Relaxed crystal structures

BeSO4 (P3121), relaxed in r2SCAN:
{"group": "P3_121", "cell": {"a": 4.628, "c": 10.283}, "sites": [["Be", "3a", 0.464, 0, "1/3"], ["S", "3b", 0.4646, 0, "5/6"], ["O", "6c", 0.4089, 0.2924, 0.3926], ["O", "6c", 0.4113, 0.2686, 0.8815]]}
